Relaxed structures from a DFT study of Ti on Si's site at the quadruple Shockley stacking fault (4,4) on (0001) in SiC (P63mc); 4H polytype

They can include metastable forms, forms that only their symmetry keeps from distorting, and reference structures, such as a clean host or a free molecule. Many lattices were held, and may come from another functional. Learned potentials proposed many of the starting structures, and made any amorphous part.

A periodic cell with the fault and a point defect at one site (144 C, 143 Si and 1 Ti atoms), relaxed in r2SCAN:
288
Lattice="9.2277 -5.3276 0 0 10.6552 0 0 0 30.1986" pbc="T T T"
Si 4.615 -2.665 0.011
Si 7.69 -2.664 0.01
Si 0.001 -0.001 0.01
Si 3.077 -0.001 0.01
Si 6.152 -0.001 0.012
Si 1.539 2.663 0.01
Si 4.614 2.663 0.011
Si 7.69 2.663 0.011
Si 0.001 5.327 0.011
Si 3.076 5.327 0.012
Si 6.152 5.327 0.01
Si 1.539 7.991 0.011
C 4.615 -2.665 1.902
C 7.69 -2.665 1.902
C 0.001 -0.001 1.902
C 3.077 -0.001 1.902
C 6.153 -0.001 1.903
C 1.539 2.663 1.902
C 4.615 2.663 1.902
C 7.691 2.663 1.902
C 0.001 5.327 1.902
C 3.077 5.327 1.903
C 6.152 5.327 1.902
C 1.539 7.991 1.902
Si 6.153 -3.553 2.526
Si 1.539 -0.889 2.526
Si 4.615 -0.889 2.526
Si 7.691 -0.889 2.526
Si 0.001 1.775 2.526
Si 3.077 1.775 2.526
Si 6.153 1.775 2.526
Si 1.539 4.439 2.526
Si 4.615 4.439 2.526
Si 7.69 4.439 2.526
Si 0.001 7.103 2.526
Si 3.077 7.103 2.526
C 6.152 -3.553 4.412
C 1.539 -0.889 4.411
C 4.614 -0.889 4.412
C 7.69 -0.889 4.411
C 0.001 1.775 4.411
C 3.077 1.775 4.412
C 6.152 1.775 4.412
C 1.538 4.439 4.412
C 4.615 4.439 4.412
C 7.69 4.439 4.411
C 0.001 7.102 4.412
C 3.076 7.103 4.412
Si 7.69 -4.441 5.043
Si 3.076 -1.777 5.043
Si 6.152 -1.777 5.043
Si 1.538 0.887 5.042
Si 4.615 0.887 5.043
Si 7.69 0.887 5.043
Si 0.001 3.551 5.043
Si 3.077 3.551 5.043
Si 6.153 3.551 5.043
Si 1.539 6.215 5.043
Si 4.614 6.215 5.043
Si 0.001 8.878 5.043
C 7.69 -4.441 6.934
C 3.076 -1.777 6.934
C 6.152 -1.777 6.934
C 1.538 0.887 6.934
C 4.614 0.887 6.934
C 7.69 0.887 6.934
C 0.001 3.55 6.934
C 3.076 3.551 6.934
C 6.152 3.551 6.934
C 1.538 6.214 6.934
C 4.614 6.215 6.934
C 0 8.878 6.934
Si 6.152 -3.553 7.559
Si 1.538 -0.889 7.559
Si 4.614 -0.889 7.558
Si 7.69 -0.889 7.558
Si 0 1.775 7.559
Si 3.076 1.775 7.559
Si 6.152 1.775 7.558
Si 1.538 4.438 7.558
Si 4.615 4.439 7.558
Si 7.69 4.439 7.559
Si 0 7.102 7.559
Si 3.076 7.102 7.558
C 6.152 -3.553 9.445
C 1.538 -0.889 9.445
C 4.614 -0.889 9.444
C 7.69 -0.889 9.444
C 0 1.775 9.445
C 3.076 1.775 9.445
C 6.152 1.775 9.444
C 1.538 4.438 9.444
C 4.614 4.439 9.444
C 7.69 4.438 9.445
C 0 7.102 9.445
C 3.076 7.102 9.444
Si 4.614 -2.665 10.071
Si 7.69 -2.665 10.071
Si 0 -0.001 10.071
Si 3.076 -0.001 10.071
Si 6.152 -0.001 10.07
Si 1.538 2.663 10.071
Si 4.614 2.663 10.071
Si 7.69 2.663 10.071
Si 0 5.326 10.071
Si 3.076 5.326 10.07
Si 6.152 5.326 10.071
Si 1.538 7.99 10.071
C 4.614 -2.665 11.957
C 7.69 -2.664 11.958
C 0 -0.001 11.958
C 3.076 -0.001 11.958
C 6.152 -0.001 11.955
C 1.538 2.663 11.958
C 4.614 2.663 11.957
C 7.69 2.663 11.958
C 0 5.327 11.957
C 3.076 5.327 11.955
C 6.152 5.327 11.958
C 1.538 7.99 11.958
Si 7.69 -4.44 12.583
Si 3.076 -1.777 12.584
Si 6.152 -1.776 12.582
Si 1.538 0.887 12.584
Si 4.615 0.887 12.582
Si 7.689 0.886 12.582
Si 0 3.551 12.584
Si 3.077 3.552 12.582
Si 6.152 3.551 12.584
Si 1.539 6.214 12.582
Si 4.613 6.214 12.582
Si 0 8.878 12.584
C 7.689 -4.44 14.47
C 3.077 -1.777 14.47
C 6.151 -1.774 14.468
C 1.539 0.888 14.47
C 4.616 0.887 14.468
C 7.689 0.886 14.468
C 0 3.552 14.47
C 3.077 3.553 14.468
C 6.152 3.551 14.47
C 1.54 6.213 14.468
C 4.612 6.215 14.468
C 0 8.877 14.47
Si 6.147 -3.549 15.095
Si 1.539 -0.889 15.1
Si 4.614 -0.887 15.102
Si 7.689 -0.889 15.101
Si 0 1.776 15.1
Si 3.081 1.778 15.095
Si 6.153 1.775 15.102
Si 1.539 4.438 15.102
Si 4.615 4.44 15.102
Si 7.689 4.439 15.1
Si 0 7.097 15.095
Si 3.075 7.103 15.102
C 6.142 -3.546 16.981
C 1.538 -0.888 16.993
C 4.613 -0.886 16.995
C 7.689 -0.891 16.995
C 0 1.775 16.993
C 3.086 1.781 16.981
C 6.155 1.776 16.995
C 1.539 4.437 16.995
C 4.616 4.441 16.995
C 7.69 4.439 16.993
C 0 7.092 16.981
C 3.074 7.104 16.995
Si 7.678 -4.433 17.604
Si 3.076 -1.776 17.621
Si 6.149 -1.774 17.621
Si 1.551 0.895 17.604
Si 4.617 0.89 17.621
Si 7.69 0.884 17.621
Si 0 3.551 17.621
Si 3.08 3.553 17.621
Si 6.153 3.552 17.621
Si 1.538 6.212 17.621
Si 4.611 6.217 17.621
Si 0 8.865 17.604
C 7.597 -4.386 19.471
C 3.076 -1.776 19.51
C 6.142 -1.765 19.51
C 1.632 0.942 19.471
C 4.629 0.89 19.51
C 7.685 0.874 19.51
C 0 3.551 19.51
C 3.086 3.563 19.51
C 6.152 3.552 19.51
C 1.544 6.201 19.51
C 4.6 6.218 19.51
C 0 8.771 19.471
Si 4.613 -2.663 20.138
Si 7.679 -2.647 20.138
Ti 0 0 20.138
Si 3.096 0.002 20.138
Si 6.152 0 20.14
Si 7.682 2.645 20.138
Si 1.55 2.68 20.138
Si 4.615 2.664 20.138
Si 0 5.326 20.138
Si 3.076 5.327 20.14
Si 6.132 5.329 20.138
Si 1.547 7.973 20.138
C 4.615 -2.664 22.027
C 7.69 -2.662 22.029
C 3.078 -0.001 22.029
C 6.152 0 22.029
C 1.539 2.666 22.029
C 4.614 2.664 22.027
C 7.688 2.662 22.029
C 0 5.328 22.027
C 3.076 5.327 22.029
C 6.15 5.327 22.029
C 1.54 7.99 22.029
C 0 0 22.144
Si 6.152 -3.552 22.655
Si 1.548 -0.894 22.674
Si 4.616 -0.889 22.657
Si 7.69 -0.886 22.657
Si 0 1.787 22.674
Si 3.076 1.776 22.655
Si 6.15 1.774 22.657
Si 1.538 4.442 22.657
Si 4.612 4.439 22.657
Si 7.681 4.434 22.674
Si 0 7.104 22.655
Si 3.078 7.102 22.657
C 6.153 -3.552 24.543
C 4.616 -0.889 24.544
C 7.69 -0.886 24.544
C 3.076 1.775 24.543
C 6.15 1.775 24.544
C 1.538 4.441 24.544
C 4.613 4.438 24.544
C 0 7.104 24.543
C 3.078 7.103 24.544
C 1.548 -0.894 24.559
C 0.001 1.786 24.559
C 7.681 4.434 24.559
Si 7.69 -4.439 25.179
Si 3.082 -1.779 25.182
Si 6.154 -1.776 25.175
Si 1.539 0.888 25.179
Si 4.614 0.886 25.175
Si 7.689 0.889 25.175
Si 6.147 3.549 25.182
Si 0 3.558 25.182
Si 3.075 3.552 25.175
Si 1.539 6.217 25.175
Si 4.615 6.214 25.175
Si 0.001 8.878 25.179
C 7.69 -4.44 27.07
C 3.08 -1.778 27.072
C 6.153 -1.776 27.067
C 1.539 0.888 27.07
C 4.614 0.887 27.067
C 7.69 0.888 27.068
C 6.149 3.55 27.072
C 0.001 3.555 27.072
C 3.075 3.551 27.067
C 1.539 6.216 27.068
C 4.615 6.214 27.068
C 0.001 8.879 27.07
Si 6.152 -3.552 27.692
Si 1.54 -0.889 27.693
Si 4.616 -0.889 27.693
Si 7.69 -0.887 27.693
Si 0.001 1.777 27.693
Si 3.076 1.776 27.692
Si 6.151 1.775 27.693
Si 1.539 4.441 27.693
Si 4.613 4.439 27.694
Si 7.689 4.439 27.693
Si 0 7.103 27.692
Si 3.077 7.102 27.693
C 6.152 -3.552 29.578
C 1.539 -0.889 29.578
C 4.615 -0.888 29.578
C 7.69 -0.888 29.578
C 0.001 1.775 29.578
C 3.077 1.775 29.578
C 6.152 1.775 29.579
C 1.539 4.44 29.578
C 4.614 4.439 29.579
C 7.69 4.439 29.578
C 0.001 7.103 29.578
C 3.077 7.102 29.579

A periodic cell with the fault and a point defect at one site (144 C, 143 Si and 1 Ti atoms), relaxed in r2SCAN:
288
Lattice="9.2277 -5.3276 0 0 10.6552 0 0 0 30.1986" pbc="T T T"
Si 9.226 -5.328 0.004
Si 7.685 -2.663 0.007
Si 6.152 0 0.003
Si 9.225 0.004 0.007
Si 7.693 2.665 0.006
Si 3.075 5.329 0.004
Si 6.153 5.332 0.006
Si 1.535 7.989 0.007
Si 4.615 7.989 0.007
C 7.671 -2.66 1.9
C 3.075 -0.127 1.857
C 0 0.001 1.898
C 6.151 0.001 1.897
C 9.215 0.015 1.9
C 1.426 2.728 1.857
C 4.724 2.728 1.857
C 7.707 2.667 1.9
C 3.075 5.328 1.898
C 6.163 5.343 1.9
C 1.53 7.975 1.9
C 4.62 7.974 1.9
Si 6.151 -3.551 2.529
Si 9.202 -3.549 2.525
Si 4.624 -0.91 2.525
Si 7.688 -0.887 2.525
Ti 3.075 1.777 2.473
Si 6.176 1.778 2.525
Si 9.227 1.777 2.529
Si 7.69 4.441 2.525
Si 1.523 4.46 2.525
Si 4.628 4.46 2.525
Si 3.075 7.103 2.525
Si 1.527 9.745 2.525
C 6.151 -3.551 4.416
C 9.224 -3.552 4.413
C 4.615 -0.891 4.413
C 7.689 -0.888 4.413
C 6.155 1.776 4.413
C 1.536 4.443 4.413
C 4.615 4.443 4.413
C 7.689 4.44 4.413
C -0.001 7.104 4.416
C 3.075 7.104 4.413
C 1.535 9.765 4.413
C 3.075 1.776 4.494
Si 3.075 -1.776 5.045
Si 6.153 -1.777 5.048
Si 9.227 -1.776 5.045
Si 7.691 0.888 5.048
Si 6.151 3.552 5.046
Si 9.225 3.551 5.048
Si 1.537 6.218 5.048
Si 4.614 6.218 5.048
Si 7.687 6.215 5.048
Si 1.531 0.884 5.054
Si 4.62 0.884 5.054
Si 3.075 3.56 5.054
C 3.075 -1.775 6.939
C 6.153 -1.777 6.94
C 1.53 0.884 6.948
C 4.621 0.884 6.947
C 7.691 0.887 6.939
C 0.001 3.551 6.938
C 3.076 3.56 6.947
C 6.15 3.551 6.939
C 9.226 3.551 6.94
C 1.538 6.217 6.94
C 4.614 6.217 6.94
C 7.688 6.215 6.94
Si 6.151 -3.552 7.565
Si 9.225 -3.552 7.567
Si 4.615 -0.89 7.567
Si 7.69 -0.888 7.564
Si 3.076 1.776 7.559
Si 6.154 1.775 7.567
Si 1.537 4.442 7.567
Si 4.614 4.442 7.567
Si 7.688 4.439 7.565
Si 0 7.103 7.565
Si 3.076 7.104 7.565
Si 1.536 9.765 7.567
C 3.076 1.775 9.449
C 6.152 -3.552 9.451
C 9.227 -3.551 9.453
C 4.614 -0.89 9.453
C 7.69 -0.888 9.451
C 6.153 1.776 9.453
C 1.537 4.44 9.453
C 4.615 4.44 9.453
C 7.69 4.439 9.451
C 0 7.103 9.452
C 3.076 7.103 9.451
C 1.538 9.766 9.453
Si 4.614 -2.665 10.079
Si 7.689 -2.664 10.079
Si 0 0 10.078
Si 3.076 0 10.077
Si 6.152 -0.001 10.078
Si 1.538 2.663 10.077
Si 4.614 2.663 10.077
Si 7.69 2.664 10.079
Si -0.001 5.327 10.079
Si 3.076 5.327 10.078
Si 6.153 5.327 10.079
Si 1.538 7.99 10.079
C 4.614 -2.665 11.966
C 7.69 -2.664 11.966
C 0 -0.001 11.965
C 3.076 -0.001 11.965
C 6.152 -0.001 11.965
C 1.538 2.663 11.965
C 4.614 2.663 11.965
C 7.69 2.663 11.966
C 0 5.327 11.966
C 3.076 5.327 11.965
C 6.152 5.327 11.966
C 1.538 7.99 11.966
Si 7.69 -4.44 12.591
Si 3.076 -1.776 12.591
Si 6.152 -1.777 12.591
Si 1.538 0.887 12.591
Si 4.614 0.887 12.591
Si 7.69 0.887 12.591
Si 0 3.551 12.591
Si 3.076 3.551 12.591
Si 6.152 3.551 12.591
Si 1.538 6.215 12.591
Si 4.614 6.215 12.591
Si 0.001 8.879 12.591
C 7.69 -4.441 14.478
C 3.076 -1.777 14.477
C 6.152 -1.777 14.478
C 1.539 0.887 14.477
C 4.614 0.887 14.477
C 7.69 0.887 14.478
C 0.001 3.551 14.477
C 3.076 3.551 14.477
C 6.152 3.551 14.477
C 1.538 6.215 14.478
C 4.614 6.215 14.478
C 0.001 8.879 14.478
Si 6.152 -3.553 15.108
Si 1.539 -0.889 15.108
Si 4.614 -0.889 15.108
Si 7.69 -0.889 15.108
Si 0.001 1.775 15.108
Si 3.076 1.775 15.108
Si 6.152 1.775 15.108
Si 1.538 4.439 15.108
Si 4.614 4.439 15.108
Si 7.69 4.439 15.108
Si 0 7.103 15.108
Si 3.076 7.103 15.108
C 6.153 -3.553 17
C 1.539 -0.889 17
C 4.615 -0.889 17
C 7.691 -0.889 17
C 0.001 1.775 17
C 3.077 1.775 17
C 6.152 1.775 17
C 1.539 4.439 17
C 4.615 4.439 17
C 7.69 4.439 17
C 0.001 7.103 17
C 3.077 7.103 17
Si 7.691 -4.441 17.624
Si 3.077 -1.777 17.624
Si 6.153 -1.777 17.624
Si 1.539 0.887 17.625
Si 4.615 0.887 17.625
Si 7.691 0.887 17.624
Si 0.001 3.551 17.624
Si 3.077 3.551 17.625
Si 6.153 3.551 17.624
Si 1.539 6.215 17.624
Si 4.615 6.215 17.624
Si 0.001 8.878 17.624
C 7.69 -4.441 19.511
C 3.077 -1.776 19.511
C 6.153 -1.777 19.511
C 1.539 0.887 19.511
C 4.614 0.887 19.511
C 7.69 0.887 19.511
C 0.001 3.551 19.511
C 3.077 3.551 19.511
C 6.152 3.551 19.511
C 1.539 6.215 19.511
C 4.614 6.215 19.511
C 0 8.879 19.511
Si 4.615 -2.664 20.137
Si 7.691 -2.665 20.137
Si 0.001 -0.001 20.138
Si 3.077 -0.001 20.138
Si 6.152 -0.001 20.137
Si 1.539 2.663 20.138
Si 4.615 2.663 20.138
Si 7.69 2.663 20.137
Si 0.001 5.327 20.137
Si 3.077 5.327 20.137
Si 6.152 5.327 20.137
Si 1.539 7.991 20.137
C 4.614 -2.664 22.024
C 7.69 -2.664 22.024
C 0 0 22.024
C 3.076 0 22.025
C 6.152 0 22.024
C 1.538 2.663 22.025
C 4.614 2.663 22.025
C 7.69 2.663 22.024
C 0.001 5.327 22.024
C 3.076 5.327 22.024
C 6.152 5.327 22.024
C 1.538 7.991 22.024
Si 6.152 -3.552 22.649
Si 7.69 -0.889 22.649
Si 7.69 4.439 22.649
Si 0 7.103 22.649
Si 3.076 7.103 22.649
Si 1.538 -0.888 22.651
Si 4.614 -0.888 22.651
Si 0 1.775 22.651
Si 3.076 1.775 22.651
Si 6.152 1.775 22.651
Si 1.538 4.439 22.651
Si 4.614 4.439 22.651
C 6.152 -3.552 24.535
C 1.538 -0.888 24.538
C 4.614 -0.888 24.537
C 7.69 -0.888 24.535
C 0 1.776 24.538
C 3.076 1.776 24.538
C 6.151 1.775 24.538
C 1.538 4.439 24.537
C 4.613 4.44 24.537
C 7.689 4.439 24.535
C 0 7.103 24.535
C 3.076 7.104 24.535
Si 3.076 -1.776 25.167
Si 6.153 -1.776 25.166
Si 1.538 0.888 25.169
Si 4.613 0.888 25.169
Si 7.69 0.887 25.166
Si 0 3.552 25.168
Si 3.076 3.551 25.169
Si 6.152 3.552 25.167
Si 9.226 3.551 25.166
Si 1.538 6.216 25.166
Si 4.613 6.217 25.166
Si 7.689 6.215 25.166
C 3.075 -1.776 27.059
C 6.153 -1.776 27.057
C 1.538 0.889 27.064
C 4.613 0.889 27.063
C 7.691 0.887 27.057
C 0 3.552 27.059
C 3.075 3.551 27.064
C 6.151 3.552 27.059
C 9.225 3.551 27.057
C 1.538 6.218 27.057
C 4.613 6.218 27.057
C 7.687 6.215 27.057
Si 6.151 -3.551 27.684
Si 9.224 -3.553 27.681
Si 4.616 -0.89 27.681
Si 7.69 -0.888 27.685
Si 3.075 1.776 27.694
Si 6.155 1.775 27.681
Si 1.537 4.444 27.681
Si 4.614 4.444 27.681
Si 7.688 4.44 27.685
Si -0.001 7.104 27.683
Si 3.075 7.105 27.685
Si 1.534 9.765 27.681
C 6.151 -3.551 29.569
C 9.22 -3.554 29.564
C 4.62 -0.892 29.564
C 7.69 -0.888 29.572
C 3.075 1.776 29.598
C 6.159 1.773 29.564
C 1.536 4.448 29.564
C 4.614 4.448 29.564
C 7.688 4.44 29.572
C -0.001 7.104 29.569
C 3.075 7.105 29.572
C 1.531 9.763 29.564
Si 3.075 -0.026 30.192
Si 1.514 2.677 30.192
Si 4.636 2.677 30.192

A periodic cell with the fault and a point defect at one site (144 C, 143 Si and 1 Ti atoms), relaxed in r2SCAN:
288
Lattice="9.2277 -5.3276 0 0 10.6552 0 0 0 30.1986" pbc="T T T"
Si 4.615 -2.665 0.007
Si 7.683 -2.643 0.007
Ti -0.001 0 0.009
Si 3.097 -0.004 0.007
Si 6.152 0.001 0.008
Si 7.675 2.648 0.007
Si 1.545 2.684 0.007
Si 4.612 2.663 0.007
Si 0 5.33 0.007
Si 3.076 5.328 0.008
Si 6.13 5.324 0.006
Si 1.552 7.976 0.007
C 4.614 -2.664 1.902
C 7.689 -2.659 1.903
C 3.079 -0.001 1.903
C 6.151 0 1.902
C 1.539 2.668 1.903
C 4.613 2.664 1.901
C 7.686 2.662 1.903
C 0 5.328 1.902
C 3.076 5.328 1.903
C 6.148 5.327 1.903
C 1.541 7.99 1.903
C 0 0.001 2.006
Si 6.152 -3.551 2.527
Si 1.55 -0.894 2.544
Si 4.616 -0.889 2.529
Si 7.689 -0.884 2.529
Si 0 1.79 2.544
Si 3.076 1.776 2.527
Si 6.149 1.775 2.529
Si 1.538 4.443 2.529
Si 4.611 4.439 2.529
Si 7.678 4.433 2.544
Si 0 7.104 2.527
Si 3.078 7.102 2.529
C 6.152 -3.552 4.414
C 1.546 -0.892 4.429
C 4.615 -0.889 4.416
C 7.69 -0.885 4.416
C 0 1.786 4.428
C 3.075 1.776 4.414
C 6.15 1.776 4.416
C 1.538 4.442 4.416
C 4.612 4.439 4.416
C 7.681 4.435 4.428
C 0 7.105 4.414
C 3.078 7.103 4.416
Si 7.689 -4.439 5.05
Si 6.153 -1.775 5.047
Si 4.613 0.887 5.047
Si 7.689 0.89 5.047
Si 3.074 3.552 5.047
Si 1.539 6.217 5.047
Si 4.615 6.215 5.047
Si 0 8.879 5.05
Si 3.081 -1.779 5.054
Si 1.539 0.889 5.05
Si 6.147 3.549 5.054
Si 0 3.558 5.054
C 7.69 -4.439 6.941
C 3.079 -1.777 6.944
C 6.153 -1.775 6.939
C 1.539 0.889 6.941
C 4.614 0.888 6.939
C 7.69 0.889 6.94
C 0 3.556 6.944
C 3.075 3.552 6.939
C 6.15 3.551 6.944
C 1.539 6.217 6.939
C 4.615 6.215 6.939
C 0 8.88 6.941
Si 6.152 -3.551 7.565
Si 1.539 -0.888 7.565
Si 4.615 -0.888 7.566
Si 7.69 -0.886 7.566
Si 0 1.778 7.565
Si 3.076 1.776 7.565
Si 6.151 1.775 7.566
Si 1.539 4.441 7.566
Si 4.613 4.44 7.566
Si 7.689 4.44 7.565
Si 0.001 7.104 7.565
Si 3.077 7.103 7.566
C 6.152 -3.551 9.451
C 1.539 -0.887 9.451
C 4.615 -0.887 9.452
C 7.69 -0.887 9.452
C 0.001 1.777 9.451
C 3.077 1.776 9.451
C 6.152 1.776 9.452
C 1.539 4.441 9.452
C 4.614 4.44 9.452
C 7.69 4.44 9.451
C 0.001 7.104 9.451
C 3.077 7.103 9.452
Si 4.615 -2.663 10.078
Si 7.69 -2.663 10.077
Si 0.001 0.001 10.077
Si 3.077 0.001 10.078
Si 6.153 0.001 10.079
Si 1.539 2.665 10.078
Si 4.614 2.664 10.078
Si 7.691 2.664 10.078
Si 0.001 5.328 10.078
Si 3.077 5.328 10.079
Si 6.152 5.328 10.077
Si 1.539 7.992 10.078
C 4.615 -2.663 11.964
C 7.691 -2.663 11.964
C 0.001 0.001 11.964
C 3.077 0.001 11.964
C 6.153 0.001 11.965
C 1.539 2.665 11.964
C 4.615 2.664 11.964
C 7.691 2.665 11.964
C 0.001 5.328 11.964
C 3.077 5.328 11.965
C 6.153 5.328 11.964
C 1.539 7.992 11.964
Si 7.691 -4.439 12.59
Si 3.077 -1.775 12.59
Si 6.153 -1.775 12.59
Si 1.539 0.889 12.59
Si 4.615 0.889 12.59
Si 7.691 0.889 12.59
Si 0.001 3.552 12.59
Si 3.077 3.552 12.59
Si 6.153 3.553 12.59
Si 1.539 6.216 12.59
Si 4.615 6.216 12.59
Si 0.001 8.88 12.59
C 7.691 -4.439 14.476
C 3.077 -1.775 14.476
C 6.153 -1.775 14.476
C 1.539 0.889 14.476
C 4.615 0.889 14.476
C 7.691 0.889 14.476
C 0.001 3.553 14.476
C 3.077 3.553 14.476
C 6.153 3.553 14.476
C 1.539 6.216 14.476
C 4.615 6.216 14.476
C 0.001 8.88 14.476
Si 6.153 -3.551 15.107
Si 1.539 -0.887 15.107
Si 4.615 -0.887 15.107
Si 7.691 -0.887 15.107
Si 0.001 1.777 15.107
Si 3.077 1.777 15.107
Si 6.153 1.777 15.107
Si 1.539 4.441 15.107
Si 4.615 4.44 15.107
Si 7.691 4.441 15.107
Si 0.001 7.105 15.107
Si 3.077 7.104 15.107
C 6.153 -3.551 16.998
C 1.539 -0.887 16.999
C 4.615 -0.887 16.998
C 7.691 -0.887 16.998
C 0.001 1.777 16.998
C 3.077 1.777 16.998
C 6.153 1.777 16.998
C 1.539 4.44 16.998
C 4.615 4.44 16.998
C 7.691 4.44 16.998
C 0.001 7.105 16.998
C 3.077 7.104 16.998
Si 7.691 -4.439 17.623
Si 3.077 -1.775 17.623
Si 6.153 -1.775 17.622
Si 1.539 0.889 17.623
Si 4.615 0.889 17.622
Si 7.691 0.889 17.622
Si 0.001 3.552 17.623
Si 3.077 3.552 17.622
Si 6.153 3.553 17.623
Si 1.539 6.216 17.622
Si 4.615 6.216 17.622
Si 0.001 8.88 17.623
C 7.691 -4.439 19.509
C 3.077 -1.775 19.509
C 6.153 -1.775 19.508
C 1.539 0.888 19.509
C 4.614 0.889 19.508
C 7.691 0.889 19.508
C 0.001 3.552 19.509
C 3.076 3.552 19.508
C 6.152 3.552 19.509
C 1.539 6.216 19.508
C 4.615 6.216 19.508
C 0.001 8.88 19.509
Si 4.615 -2.663 20.135
Si 7.69 -2.663 20.135
Si 0.001 0 20.136
Si 3.077 0.001 20.136
Si 6.153 0.001 20.134
Si 1.539 2.664 20.135
Si 4.614 2.664 20.135
Si 7.69 2.664 20.136
Si 0.001 5.328 20.135
Si 3.077 5.328 20.134
Si 6.152 5.328 20.135
Si 1.539 7.992 20.135
C 4.614 -2.664 22.022
C 7.69 -2.663 22.022
C 0.001 0 22.022
C 3.077 0 22.022
C 6.152 0.001 22.019
C 1.539 2.664 22.022
C 4.615 2.664 22.022
C 7.69 2.664 22.022
C 0.001 5.328 22.022
C 3.076 5.328 22.019
C 6.152 5.328 22.022
C 1.539 7.991 22.022
Si 6.152 -3.551 22.648
Si 1.539 -0.888 22.648
Si 4.616 -0.887 22.647
Si 7.689 -0.887 22.646
Si 0 1.776 22.648
Si 3.077 1.776 22.648
Si 6.152 1.775 22.647
Si 1.539 4.44 22.647
Si 4.613 4.44 22.646
Si 7.69 4.44 22.648
Si 0.001 7.103 22.648
Si 3.077 7.103 22.647
C 6.152 -3.551 24.534
C 1.539 -0.889 24.535
C 4.616 -0.887 24.532
C 7.689 -0.886 24.532
C 0 1.777 24.535
C 3.077 1.776 24.534
C 6.151 1.774 24.532
C 1.54 4.441 24.532
C 4.612 4.44 24.532
C 7.689 4.439 24.535
C 0 7.103 24.534
C 3.077 7.101 24.532
Si 7.689 -4.439 25.164
Si 3.081 -1.778 25.159
Si 6.153 -1.776 25.166
Si 1.539 0.889 25.164
Si 4.614 0.887 25.166
Si 7.689 0.889 25.166
Si 6.147 3.55 25.159
Si 0 3.557 25.159
Si 3.075 3.552 25.166
Si 1.539 6.216 25.166
Si 4.615 6.215 25.166
Si 0 8.878 25.165
C 3.086 -1.782 27.045
C 6.142 3.546 27.045
C 0 3.564 27.045
C 7.69 -4.439 27.058
C 6.155 -1.776 27.06
C 1.538 0.888 27.058
C 4.612 0.886 27.059
C 7.689 0.891 27.06
C 3.073 3.551 27.06
C 1.539 6.218 27.059
C 4.616 6.213 27.06
C 0 8.879 27.058
Si 6.153 -3.552 27.686
Si 1.55 -0.895 27.669
Si 4.617 -0.89 27.684
Si 7.69 -0.884 27.685
Si 0 1.79 27.668
Si 3.075 1.775 27.686
Si 6.148 1.774 27.684
Si 1.538 4.444 27.685
Si 4.61 4.438 27.684
Si 7.677 4.433 27.669
Si 0 7.104 27.686
Si 3.08 7.102 27.684
C 1.632 -0.942 29.536
C 0 1.885 29.536
C 7.595 4.386 29.536
C 6.152 -3.552 29.574
C 4.629 -0.891 29.573
C 7.685 -0.872 29.573
C 3.075 1.775 29.574
C 6.141 1.765 29.573
C 4.598 4.437 29.573
C 1.542 4.455 29.573
C 0 7.105 29.574
C 3.086 7.092 29.573
